Relaxed structures: I41/amd YSi2(001) on Fm-3m Fe3Al(100)

1 cell of YSi2(001) on 1 of Fe3Al(100), with [100] along [011]; the film is strained by +2.9% and +2.9% in the plane and −4.6% along its normal. The learned potential PET-MAD placed the film on the substrate, for up to three pairs of terminations. DFT then relaxed up to 6 Å on each side of the interface, with the rest of the substrate held and the rest of the film rigid, and the same atoms of each slab alone.

The interface (4 Al, 12 Fe, 8 Si and 4 Y atoms), relaxed in r2SCAN+rVV10:
28
Lattice="4.0691 0 0 0 4.0691 0 0 0 38.4" pbc="T T F"
Fe 0 0 7.194
Al 2.035 2.035 7.194
Fe 2.035 0 8.633
Fe 0 2.035 8.633
Al 0 0 10.072
Fe 2.035 2.035 10.072
Fe 2.035 0 11.51
Fe 0 2.035 11.51
Fe 0.001 0 12.978
Al 2.035 2.034 12.962
Fe 2.036 0 14.41
Fe 0.002 2.035 14.412
Al 0.003 0 15.843
Fe 2.037 2.035 15.849
Fe 2.038 0 17.367
Fe 0.003 2.035 17.359
Si 0.004 0 18.579
Y 2.039 2.035 19.736
Si 0.006 0 20.935
Si 2.041 0.001 22.051
Y 0.007 2.036 23.195
Si 2.038 0.001 24.327
Si 2.047 2.038 25.473
Y 0.009 0.002 26.589
Si 2.04 2.035 27.757
Si 0.008 2.037 28.94
Y 2.038 0 30.145
Si 4.069 2.032 31.215

The strained slab of I41/amd YSi2(001) alone (8 Si and 4 Y atoms), relaxed in r2SCAN+rVV10:
12
Lattice="4.0691 0 0 0 4.0691 0 0 0 25.92" pbc="T T F"
Si 0.001 0.001 6.645
Y 2.034 2.035 7.736
Si 0.001 0.001 8.902
Si 2.037 0.003 10.123
Y 0.003 2.037 11.303
Si 2.035 0.003 12.387
Si 2.044 2.039 13.532
Y 0.006 0.003 14.649
Si 2.037 2.036 15.817
Si 0.005 2.039 17
Y 2.035 0.001 18.205
Si 4.066 2.033 19.275
